Relaxed structures from a DFT study of these cases:
- N on O's site with added H near the interface of amorphous Al2O3 on amorphous InGaZn4O7
- N on O's site near the interface of amorphous Al2O3 on amorphous InGaZn4O7

They can include metastable forms and reference structures, such as a clean host or a free molecule. Learned potentials proposed many of the starting structures, and made any amorphous part.

A periodic cell (Al52Ga11HIn11NO154Zn44, charge +3, net moment 1 μB), relaxed in r2SCAN:
274
Lattice="11 0 0 0 11 0 0 0 25.5228" pbc="T T T"
O 2.188 0.302 0.012
Al 3.63 1.332 0.022
Zn 0.559 1.326 0.136
Zn 3.599 4.351 0.07
O 5.59 3.962 0.154
Zn 2.388 6.831 0.168
Al 10.654 4.598 0.333
O 8.535 7.643 0.284
Zn 5.074 8.628 0.357
Ga 6.667 0.492 0.498
In 7.362 5.724 0.508
Zn 10.548 7.898 0.458
O 7.006 9.713 0.581
O 3.193 8.774 0.75
Zn 8.626 2.36 1.347
O 2.99 5.588 1.436
O 5.993 7.165 1.418
O 3.979 1.899 1.674
O 10.431 1.609 1.788
O 7.764 4.077 2.011
O 6.903 1.411 2.094
In 7.707 8.466 2.133
O 10.774 4.534 2.153
O 0.781 7.614 2.153
In 5.711 3.199 2.277
Zn 4.438 6.519 2.397
Zn 1.344 5.754 2.55
Zn 2.333 8.859 2.542
Zn 10.703 10.922 2.684
O 9.524 9.424 2.893
Ga 3.062 0.957 2.992
O 1.679 10.675 2.982
Zn 0.351 2.769 3.137
O 4.845 4.851 3.323
O 8.462 6.841 3.26
In 9.007 4.76 3.587
Zn 10.509 7.801 3.626
O 3.767 7.93 3.596
O 6.946 9.663 3.666
O 4.414 0.007 3.786
Zn 6.348 0.641 3.813
O 2.171 2.418 3.789
O 5.507 2.481 4.426
O 1.979 5.468 4.426
Zn 5.194 9.046 4.384
Ga 8.685 10.095 4.557
O 10.33 0.192 4.731
O 10.231 3.33 4.706
In 3.429 3.841 4.66
Zn 5.704 5.736 4.83
O 0.949 8.439 4.93
Zn 1.13 10.398 4.998
O 7.547 4.966 5.146
O 10.045 6.283 5.132
Zn 2.612 7.315 5.074
Ga 8.133 6.981 5.16
O 7.734 0.52 5.383
O 6.33 7.4 5.479
Zn 4.366 0.666 5.646
In 0.416 4.823 5.732
O 8.935 8.634 5.671
Zn 9.488 1.616 5.868
O 2.498 0.24 6.119
O 4.694 4.602 6.126
In 6.548 3.298 6.168
O 5.041 9.839 6.179
O 1.849 3.557 6.636
In 10.759 7.998 6.657
O 3.401 7.702 6.8
Zn 1.573 1.638 6.947
Zn 6.65 10.832 6.859
O 5.48 1.552 7.102
O 8.323 2.578 7.243
Zn 5.454 8.166 7.156
Zn 2.983 9.625 7.289
O 0.75 6.145 7.417
O 10.782 1.336 7.516
O 1.02 9.246 7.738
Zn 4.654 5.107 7.971
N 9.129 7.457 8.098
O 8.801 6.127 8.157
Zn 2.369 6.939 8.202
O 6.332 4.126 8.325
O 6.62 9.66 8.39
Zn 9.856 2.68 8.528
Ga 1.944 3.861 8.483
Zn 4.231 1.249 8.564
O 5.51 6.819 8.589
Zn 0.217 10.741 8.588
Zn 6.966 2.343 8.748
O 2.549 2.165 8.911
O 3.824 10.376 8.927
Zn 10.611 5.789 8.963
O 3.083 5.123 9.142
Zn 7.079 5.712 9.061
O 0.237 3.943 9.313
In 8.157 8.831 9.44
O 9.594 10.319 9.641
O 5.738 1.394 9.962
O 2.637 7.67 9.97
O 8.608 2.232 10.083
Zn 5.624 10.309 10.053
Zn 4.641 7.372 10.176
O 1.155 0.04 10.306
O 10.671 6.931 10.473
O 7.583 7.015 10.579
In 2.816 9.74 10.69
Ga 8.642 0.484 10.769
In 2.137 1.758 11.002
H 6.785 7.151 11.116
O 7.356 10.207 11.132
Ga 1.305 7.25 11.19
Zn 3.522 5.047 11.282
O 4.763 8.951 11.267
Ga 5.372 2.42 11.436
O 6.545 3.897 11.381
Zn 0.368 4.424 11.391
Zn 10.798 10.032 11.43
O 3.707 3.171 11.541
Ga 8.307 3.487 11.454
O 9.495 4.833 11.69
O 3.517 0.395 11.82
O 4.985 6.221 11.849
Zn 9.178 6.917 11.826
O 1.263 8.87 12.024
O 1.775 5.679 12.075
O 9.743 0.47 12.209
O 0.692 2.697 12.157
O 9.468 8.704 12.573
Zn 6.401 5.314 12.831
O 8.407 2.53 13.03
Zn 4.772 7.903 12.982
Zn 7.819 9.654 13.009
O 5.647 1.561 13.139
Ga 10.214 1.983 13.214
Al 4.121 0.496 13.447
O 8.033 6.23 13.555
Zn 0.053 8.592 13.684
Zn 9.645 5.234 13.816
O 3.02 7.49 13.833
Al 2.01 6.024 14.04
O 6.427 8.352 14.04
Zn 4.313 3.229 14.142
O 0.186 6.643 14.119
Ga 7.029 2.345 14.234
Zn 1.62 2.636 14.185
O 2.728 4.375 14.227
O 6.175 4.056 14.337
O 4.258 9.921 14.314
O 0.292 1.172 14.385
O 3.231 1.613 14.363
O 10.478 3.663 14.378
O 7.237 10.688 14.568
O 1.27 9.581 14.838
Al 2.883 8.856 14.944
Al 7.606 7.31 14.955
Al 5.833 9.765 15.24
Al 0.389 10.95 15.57
O 7.793 1.87 15.825
O 9.138 7.771 15.781
O 1.729 5.967 15.906
O 9.716 10.38 15.925
Al 8.142 0.162 16.003
O 4.304 5.681 15.985
Al 0.1 6.726 15.984
Al 10.749 3.745 16.115
Al 2.917 4.441 16.149
Al 5.874 4.777 16.083
O 1.478 3.22 16.246
O 4.615 3.236 16.179
O 6.781 6.38 16.164
O 5.352 0.14 16.532
O 10.072 5.383 16.521
O 3.205 8.357 16.587
O 6.478 8.9 16.657
O 7.38 4.152 16.989
O 0.342 8.17 17.048
Al 9.74 8.938 16.973
O 0.877 0.509 17.077
Al 4.842 1.759 17.122
O 9.836 2.852 17.254
Al 3.544 6.484 17.426
Al 1.61 1.965 17.537
Al 7.945 2.524 17.571
Al 8.575 5.318 17.552
O 7.75 0.008 17.741
Al 6.44 7.44 17.766
Al 1.925 8.623 17.829
O 3.281 1.502 17.926
O 3.033 4.73 17.912
Al 6.1 10.235 17.974
O 6.163 2.315 18.222
O 5.064 6.494 18.405
O 7.81 6.588 18.518
O 2.436 7.175 18.626
O 9.478 9.413 18.661
O 2.224 10.014 18.829
O 1.091 2.919 18.921
O 5.938 8.787 19.022
O 8.78 1.892 19.125
Al 10.202 3.046 19.122
O 9.187 4.559 19.101
O 5.094 0.111 19.315
Al 8.948 0.127 19.26
Al 3.331 0.32 19.25
Al 2.495 4.17 19.469
Al 5.733 3.088 19.732
O 3.925 3.096 20.082
O 6.462 4.681 20.057
O 1.126 5.269 20.066
Al 8.185 5.608 20.146
Al 5.194 5.917 20.075
O 0.722 8.388 20.133
Al 9.995 8.495 20.066
O 10.676 0.229 20.262
Al 2.008 6.939 20.326
Al 1.186 10.12 20.415
O 9.309 6.992 20.459
Al 5.014 8.646 20.54
O 3.567 5.574 20.626
O 7.75 10.771 20.561
O 2.445 0.409 20.791
Al 6.104 0.331 20.863
O 10.536 3.002 20.96
O 3.286 8.338 20.959
O 5.877 2.051 21.152
O 5.846 7.168 21.164
Al 0.572 4.34 21.427
Al 10.746 1.396 21.683
O 9.52 9.167 21.659
O 5.287 9.968 21.653
Al 4.21 2.609 21.828
O 8.383 5.522 22.012
O 2.187 3.747 22.063
O 1.813 6.62 22.13
Al 9.016 7.276 22.188
Al 8.389 10.444 22.243
O 0.95 10.047 22.364
O 9.238 1.081 22.532
Al 3.278 5.338 22.496
Al 2.346 0.3 22.586
Al 2.945 8.081 22.722
O 3.949 1.137 22.789
O 4.686 4.065 22.78
O 6.829 0.301 22.992
O 1.062 1.596 22.973
O 10.798 4.792 22.974
Al 5.946 7.239 23.041
O 7.631 7.902 23.03
O 4.184 6.847 23.146
Al 8.966 4.547 23.314
O 10.407 7.474 23.294
O 7.551 3.354 23.363
Al 10.607 9.292 23.38
Al 5.069 10.551 23.383
Al 7.896 1.637 23.528
O 3.255 9.836 23.495
Al 0.786 6.351 23.64
Al 1.649 3.268 23.787
Al 6.027 4.182 23.91
O 8.951 9.902 23.925
O 2.302 5.11 24.108
O 6.481 5.855 24.101
O 5.758 8.854 24.095
O 1.897 7.875 24.19
Al 7.707 8.83 24.586
O 3.039 2.736 24.758
Al 2.11 9.553 25.008
O 5.062 0.396 25.092
O 0.411 3.183 25.131
O 9.045 4.728 25.103
O 0.285 9.54 25.105
O 8.026 1.471 25.256
O 0.358 6.148 25.437

A periodic cell (Al52Ga11HIn11NO154Zn44, charge +4, net moment 2 μB), relaxed in r2SCAN:
274
Lattice="11 0 0 0 11 0 0 0 25.5228" pbc="T T T"
O 2.197 0.294 0.029
Al 3.632 1.328 0.011
Zn 3.615 4.343 0.047
Zn 0.556 1.307 0.098
O 5.6 3.952 0.141
Zn 2.435 6.807 0.115
Al 10.658 4.595 0.317
O 8.544 7.644 0.287
Zn 10.561 7.893 0.409
Zn 5.09 8.63 0.36
Ga 6.673 0.487 0.488
In 7.369 5.722 0.48
O 7.009 9.708 0.594
O 3.209 8.761 0.735
Zn 8.645 2.351 1.333
O 3.014 5.584 1.42
O 6.02 7.156 1.429
O 3.997 1.894 1.668
O 10.444 1.599 1.784
O 7.773 4.067 1.995
O 6.915 1.4 2.097
O 10.79 4.529 2.143
O 0.806 7.609 2.136
In 7.725 8.458 2.135
In 5.724 3.182 2.243
Zn 4.461 6.499 2.38
Zn 1.369 5.749 2.514
Zn 2.358 8.846 2.515
Zn 10.717 10.918 2.678
O 9.539 9.427 2.92
Ga 3.094 0.939 2.975
O 1.702 10.668 2.964
Zn 0.379 2.762 3.112
O 4.861 4.815 3.311
O 8.527 6.85 3.284
In 9.027 4.745 3.55
Zn 10.514 7.781 3.555
O 3.795 7.917 3.578
O 6.983 9.636 3.696
Zn 6.386 0.595 3.794
O 2.187 2.385 3.803
O 4.433 10.972 3.785
O 2.005 5.46 4.41
Zn 5.218 9.021 4.385
O 5.483 2.425 4.46
In 3.449 3.821 4.643
Ga 8.725 10.071 4.591
O 10.254 3.33 4.688
O 10.371 0.174 4.759
Zn 5.708 5.713 4.811
O 0.997 8.478 4.888
Zn 1.206 10.441 4.947
Zn 2.64 7.304 5.039
O 7.557 4.943 5.098
O 10.085 6.281 5.157
Ga 8.135 6.943 5.183
O 7.765 0.498 5.403
O 6.321 7.389 5.436
Zn 4.451 0.723 5.614
In 0.452 4.804 5.716
O 8.941 8.609 5.745
Zn 9.518 1.627 5.842
O 2.557 0.212 6.147
In 6.577 3.279 6.143
O 4.716 4.573 6.125
O 5.111 9.836 6.194
In 10.809 7.944 6.507
O 1.869 3.564 6.649
O 3.393 7.761 6.763
Zn 1.631 1.631 6.947
Zn 6.717 10.788 6.902
O 5.537 1.53 7.146
O 8.349 2.592 7.209
Zn 5.57 8.1 7.171
Zn 3.303 9.67 7.217
O 0.794 6.212 7.394
O 10.813 1.416 7.506
O 8.24 6.441 7.501
O 0.793 9.26 7.832
Zn 4.671 5.014 7.984
N 9.12 7.127 8.059
Zn 2.63 6.823 8.209
O 6.385 4.105 8.321
O 6.722 9.517 8.382
Zn 9.839 2.763 8.503
Ga 1.905 3.857 8.499
Zn 4.238 1.291 8.596
O 5.398 6.759 8.589
H 1.148 8.74 8.596
Zn 6.983 2.299 8.722
Zn 0.138 10.919 8.657
O 2.52 2.163 8.915
O 3.874 10.397 8.938
Zn 10.69 5.978 8.971
O 3.076 5.102 9.148
Zn 6.989 5.622 9.219
O 0.178 4.072 9.259
In 8.222 8.765 9.588
O 2.17 7.877 9.736
O 9.563 10.321 9.655
O 5.748 1.402 9.966
Zn 5.631 10.289 10.033
O 8.611 2.239 10.063
O 1.167 0.023 10.301
O 7.482 7.007 10.449
Zn 5.344 7.335 10.405
O 10.456 7.097 10.455
In 2.837 9.68 10.69
Ga 8.603 0.498 10.782
In 2.147 1.737 11.034
O 7.317 10.221 11.135
Ga 1.134 7.325 11.16
O 6.538 3.943 11.331
Zn 3.454 5.084 11.3
O 4.739 8.905 11.267
Ga 5.368 2.457 11.423
Ga 8.295 3.5 11.438
Zn 0.331 4.429 11.387
O 3.691 3.189 11.491
Zn 10.81 10.083 11.491
O 9.468 4.86 11.671
O 3.53 0.36 11.792
Zn 8.945 6.92 11.826
O 1.686 5.749 11.994
O 4.904 6.178 11.952
O 0.656 2.699 12.109
O 1.23 8.894 12.077
O 9.721 0.495 12.202
O 9.389 8.713 12.565
Zn 6.39 5.336 12.835
O 8.377 2.543 13.009
Zn 4.722 7.886 13.036
Zn 7.752 9.652 13.024
O 5.64 1.577 13.108
Ga 10.188 2.01 13.211
Al 4.121 0.505 13.423
O 8.006 6.238 13.569
Zn 10.96 8.597 13.705
Zn 9.641 5.264 13.806
O 2.968 7.514 13.841
Al 1.963 6.057 14.042
Zn 4.287 3.268 14.128
O 0.151 6.654 14.121
O 6.384 8.358 14.053
Ga 7.005 2.353 14.227
Zn 1.59 2.657 14.186
O 2.686 4.408 14.183
O 3.209 1.65 14.281
O 6.153 4.061 14.328
O 4.219 9.942 14.314
O 0.277 1.18 14.359
O 10.458 3.673 14.36
O 7.185 10.705 14.566
O 1.209 9.585 14.842
Al 2.831 8.884 14.945
Al 7.577 7.33 14.968
Al 5.789 9.778 15.254
Al 0.35 10.968 15.562
O 7.775 1.881 15.813
O 9.122 7.788 15.771
O 1.696 5.974 15.902
O 9.68 10.394 15.916
Al 8.104 0.17 15.999
O 4.28 5.692 15.97
Al 0.069 6.737 15.993
Al 10.722 3.754 16.105
Al 2.886 4.462 16.136
Al 5.852 4.785 16.079
O 1.457 3.231 16.228
O 4.583 3.242 16.161
O 6.761 6.387 16.168
O 5.323 0.147 16.536
O 10.039 5.389 16.505
O 3.177 8.375 16.58
O 6.47 8.912 16.656
O 7.356 4.157 16.983
Al 9.719 8.955 16.972
O 0.851 0.528 17.063
Al 4.82 1.774 17.12
O 0.315 8.175 17.057
O 9.816 2.857 17.245
Al 3.533 6.495 17.422
Al 1.59 1.977 17.528
Al 8.55 5.322 17.547
Al 7.926 2.528 17.566
O 7.726 0.029 17.74
Al 6.426 7.451 17.768
Al 1.903 8.631 17.831
O 3.259 1.514 17.919
O 3.016 4.742 17.898
Al 6.082 10.247 17.978
O 6.142 2.326 18.216
O 5.052 6.499 18.398
O 7.797 6.598 18.516
O 2.426 7.185 18.621
O 9.456 9.427 18.659
O 2.203 10.029 18.822
O 1.073 2.933 18.91
O 5.922 8.795 19.019
O 8.764 1.904 19.123
Al 10.186 3.056 19.116
O 9.174 4.568 19.092
Al 3.314 0.332 19.243
O 5.077 0.12 19.314
Al 8.933 0.14 19.258
Al 2.484 4.177 19.455
Al 5.721 3.097 19.73
O 3.911 3.104 20.074
O 6.453 4.689 20.056
O 1.121 5.274 20.063
Al 8.177 5.616 20.142
Al 5.187 5.926 20.07
O 0.71 8.396 20.124
Al 9.982 8.505 20.059
O 10.664 0.236 20.259
Al 1.998 6.946 20.32
Al 1.175 10.128 20.409
O 9.298 7.002 20.455
Al 5.001 8.655 20.537
O 3.561 5.583 20.622
O 7.738 10.779 20.56
O 2.434 0.422 20.787
Al 6.091 0.339 20.857
O 10.528 3.007 20.958
O 3.274 8.348 20.953
O 5.861 2.057 21.15
O 5.836 7.177 21.161
Al 0.571 4.34 21.42
Al 10.739 1.401 21.678
O 9.515 9.173 21.66
O 5.281 9.974 21.653
Al 4.191 2.614 21.822
O 8.383 5.524 22.008
O 2.185 3.744 22.063
O 1.806 6.624 22.126
Al 9.013 7.279 22.184
Al 8.38 10.449 22.239
O 0.949 10.046 22.356
O 9.234 1.082 22.531
Al 3.276 5.345 22.487
Al 2.342 0.3 22.579
Al 2.934 8.09 22.713
O 3.94 1.142 22.792
O 4.678 4.068 22.775
O 6.824 0.306 22.995
O 1.053 1.592 22.979
O 10.802 4.794 22.972
Al 5.94 7.246 23.034
O 7.629 7.898 23.033
O 4.176 6.858 23.147
Al 8.972 4.543 23.3
O 10.4 7.48 23.3
O 7.554 3.356 23.356
Al 10.601 9.302 23.367
Al 5.067 10.556 23.379
Al 7.893 1.639 23.522
O 3.253 9.84 23.493
Al 0.78 6.354 23.63
Al 1.645 3.266 23.781
Al 6.029 4.181 23.89
O 8.945 9.907 23.925
O 2.308 5.114 24.105
O 6.466 5.857 24.094
O 5.763 8.86 24.097
O 1.887 7.882 24.184
Al 7.706 8.831 24.582
O 3.029 2.732 24.762
Al 2.114 9.552 25.003
O 5.067 0.394 25.092
O 0.406 3.174 25.126
O 9.049 4.729 25.091
O 0.286 9.557 25.098
O 8.027 1.472 25.253
O 0.368 6.142 25.431

A periodic cell (Al52Ga11HIn11NO154Zn44, charge +3, net moment 1 μB), relaxed in r2SCAN:
274
Lattice="11 0 0 0 11 0 0 0 25.5228" pbc="T T T"
O 2.187 0.3 0.001
Al 3.63 1.329 0.015
Zn 0.556 1.322 0.129
Zn 3.6 4.348 0.068
O 5.588 3.958 0.151
Zn 2.39 6.828 0.16
Al 10.653 4.595 0.328
O 8.532 7.639 0.28
Zn 5.07 8.623 0.352
Ga 6.665 0.488 0.499
In 7.362 5.723 0.511
Zn 10.544 7.893 0.459
O 7.006 9.71 0.576
O 3.19 8.772 0.744
Zn 8.623 2.357 1.342
O 2.986 5.586 1.431
O 5.982 7.163 1.413
O 3.977 1.893 1.668
O 10.426 1.601 1.78
O 7.759 4.069 2.005
O 6.902 1.407 2.094
O 10.772 4.527 2.147
In 7.699 8.464 2.128
O 0.775 7.611 2.152
In 5.707 3.191 2.271
Zn 4.431 6.517 2.394
Zn 1.339 5.75 2.539
Zn 2.322 8.86 2.529
Zn 10.69 10.914 2.678
O 9.519 9.412 2.891
Ga 3.056 0.955 2.986
O 1.671 10.675 2.974
Zn 0.342 2.76 3.131
O 8.432 6.825 3.236
O 4.828 4.837 3.311
In 9.005 4.755 3.574
Zn 10.504 7.794 3.625
O 3.755 7.934 3.584
O 6.94 9.676 3.65
O 4.406 0.012 3.787
Zn 6.349 0.647 3.821
O 2.164 2.416 3.779
O 5.514 2.475 4.429
O 1.976 5.469 4.416
Zn 5.18 9.065 4.355
Ga 8.672 10.087 4.554
O 10.317 0.187 4.725
O 10.22 3.32 4.698
In 3.415 3.836 4.659
Zn 5.695 5.721 4.806
O 0.932 8.452 4.934
Zn 1.125 10.41 4.989
O 7.54 4.966 5.135
O 10.042 6.277 5.084
Ga 8.119 6.963 5.14
Zn 2.59 7.324 5.055
O 7.727 0.504 5.403
O 6.309 7.399 5.418
Zn 4.37 0.676 5.648
In 0.404 4.824 5.71
O 8.912 8.613 5.654
Zn 9.471 1.609 5.865
O 2.494 0.254 6.116
O 4.691 4.591 6.118
In 6.548 3.304 6.167
O 5.055 9.852 6.165
O 1.831 3.549 6.619
In 10.735 8.026 6.657
O 3.375 7.73 6.777
Zn 6.655 10.821 6.895
Zn 1.542 1.626 6.965
O 5.475 1.559 7.117
Zn 5.438 8.157 7.071
O 8.307 2.584 7.237
Zn 2.953 9.641 7.285
O 0.734 6.154 7.384
O 10.749 1.321 7.52
O 1.002 9.26 7.748
Zn 4.665 5.103 7.959
O 8.771 6.163 8.044
N 9.141 7.489 8.119
Zn 2.338 6.951 8.168
O 6.348 4.164 8.346
O 6.595 9.668 8.438
Zn 9.833 2.687 8.521
Ga 1.913 3.872 8.46
O 5.488 6.83 8.509
Zn 4.201 1.26 8.558
Zn 0.138 10.723 8.602
Zn 6.94 2.363 8.747
O 2.522 2.18 8.905
Zn 10.551 5.803 8.895
O 3.799 10.379 8.931
O 3.071 5.134 9.108
Zn 7.1 5.744 9.115
O 0.205 3.957 9.275
In 8.048 8.729 9.546
O 9.535 10.235 9.662
O 2.627 7.699 9.928
Zn 4.654 7.676 9.92
O 5.696 1.429 9.963
O 8.579 2.208 10.071
Zn 5.613 10.38 10.076
O 1.097 0.076 10.306
O 10.711 6.736 10.538
O 7.427 6.966 10.593
In 2.746 9.787 10.684
Ga 8.623 0.456 10.759
In 2.09 1.803 10.998
Zn 3.534 5.079 11.143
Ga 1.329 7.237 11.176
O 7.298 10.247 11.184
H 5.913 6.468 11.29
O 4.7 8.984 11.262
O 6.528 3.884 11.437
Zn 0.327 4.519 11.354
Zn 10.75 10 11.416
Ga 5.335 2.431 11.453
O 3.689 3.216 11.517
Ga 8.286 3.438 11.459
O 9.438 4.798 11.736
Zn 9.016 6.882 11.746
O 3.47 0.43 11.817
O 5.121 6.214 11.855
O 1.237 8.858 11.995
O 0.655 2.77 12.13
O 1.864 5.693 12.071
O 9.741 0.467 12.189
O 9.442 8.661 12.536
Zn 6.534 5.224 12.949
O 8.392 2.487 13.041
Zn 4.815 7.979 12.961
Zn 7.816 9.642 13.015
O 5.613 1.551 13.143
Ga 10.215 1.987 13.191
Al 4.085 0.503 13.443
O 8.062 6.231 13.615
Zn 0.022 8.555 13.658
Zn 9.696 5.248 13.798
O 3.083 7.487 13.815
Al 2.063 6.024 14.034
O 0.232 6.626 14.125
O 6.442 8.371 14.053
Ga 7.028 2.258 14.248
Zn 1.606 2.664 14.178
Zn 4.32 3.208 14.179
O 2.748 4.369 14.241
O 0.315 1.16 14.334
O 4.262 9.929 14.301
O 3.207 1.614 14.376
O 10.476 3.651 14.39
O 6.19 3.991 14.395
O 7.239 10.721 14.572
O 1.266 9.553 14.798
Al 2.891 8.85 14.928
Al 7.615 7.326 14.983
Al 5.835 9.784 15.248
Al 0.407 10.942 15.527
O 9.151 7.784 15.789
O 7.807 1.864 15.854
O 1.783 5.989 15.916
O 9.733 10.385 15.919
Al 8.159 0.158 16.02
O 4.325 5.667 15.992
Al 0.145 6.721 15.993
Al 10.751 3.743 16.123
Al 5.89 4.764 16.114
O 4.604 3.227 16.211
Al 2.934 4.428 16.161
O 6.788 6.378 16.175
O 1.48 3.225 16.252
O 5.354 0.138 16.541
O 10.103 5.391 16.538
O 3.219 8.374 16.576
O 6.486 8.9 16.654
O 0.912 0.498 17.031
O 7.396 4.156 17.015
O 0.366 8.175 17.043
Al 9.768 8.945 16.973
Al 4.846 1.752 17.147
O 9.846 2.852 17.266
Al 3.543 6.477 17.419
Al 1.616 1.955 17.531
Al 7.955 2.527 17.586
Al 8.598 5.322 17.564
Al 6.444 7.435 17.768
Al 1.946 8.635 17.822
O 7.759 10.991 17.752
O 3.284 1.498 17.941
O 3.037 4.728 17.921
Al 6.108 10.229 17.981
O 6.173 2.311 18.235
O 5.066 6.489 18.403
O 7.818 6.588 18.526
O 2.446 7.184 18.621
O 9.499 9.411 18.662
O 2.224 10.019 18.835
O 1.097 2.903 18.923
O 5.94 8.781 19.023
O 8.789 1.885 19.131
Al 10.212 3.042 19.129
O 9.197 4.557 19.112
O 5.1 0.109 19.318
Al 8.957 0.12 19.267
Al 3.335 0.318 19.263
Al 2.498 4.16 19.474
Al 5.739 3.086 19.742
O 3.931 3.09 20.089
O 6.465 4.679 20.062
O 1.13 5.264 20.06
Al 5.196 5.914 20.074
O 0.729 8.383 20.142
Al 10.004 8.489 20.069
Al 8.188 5.606 20.151
O 10.682 0.227 20.267
Al 2.014 6.936 20.32
Al 1.19 10.116 20.423
O 9.318 6.987 20.463
Al 5.016 8.642 20.541
O 3.569 5.571 20.625
O 7.754 10.764 20.563
O 2.45 0.404 20.801
Al 6.111 0.327 20.87
O 10.542 3 20.965
O 3.288 8.335 20.958
O 5.882 2.047 21.16
O 5.847 7.164 21.164
Al 0.574 4.343 21.427
Al 10.75 1.394 21.687
O 9.525 9.164 21.659
O 5.287 9.964 21.653
Al 4.214 2.605 21.835
O 8.38 5.523 22.015
O 2.187 3.745 22.062
O 1.813 6.614 22.127
Al 9.018 7.275 22.189
Al 8.393 10.439 22.245
O 0.95 10.046 22.371
O 9.239 1.078 22.532
Al 3.278 5.335 22.495
Al 2.348 0.297 22.594
Al 2.945 8.077 22.72
O 3.951 1.133 22.795
O 4.687 4.063 22.781
O 6.83 0.296 22.988
O 1.063 1.594 22.977
O 10.796 4.793 22.974
Al 5.947 7.235 23.04
O 7.63 7.904 23.026
O 4.184 6.843 23.146
Al 8.965 4.546 23.315
O 10.405 7.471 23.297
O 7.552 3.352 23.362
Al 10.607 9.289 23.384
Al 5.069 10.545 23.384
Al 7.895 1.634 23.525
O 3.257 9.831 23.493
Al 0.785 6.349 23.638
Al 1.649 3.267 23.786
Al 6.029 4.181 23.911
O 8.952 9.9 23.926
O 2.301 5.108 24.107
O 6.483 5.854 24.102
O 5.757 8.85 24.093
O 1.894 7.874 24.184
Al 7.706 8.827 24.584
O 3.04 2.735 24.756
Al 2.107 9.55 25.003
O 5.062 0.39 25.092
O 0.41 3.18 25.128
O 9.044 4.726 25.102
O 0.284 9.536 25.108
O 8.021 1.467 25.253
O 0.357 6.145 25.435
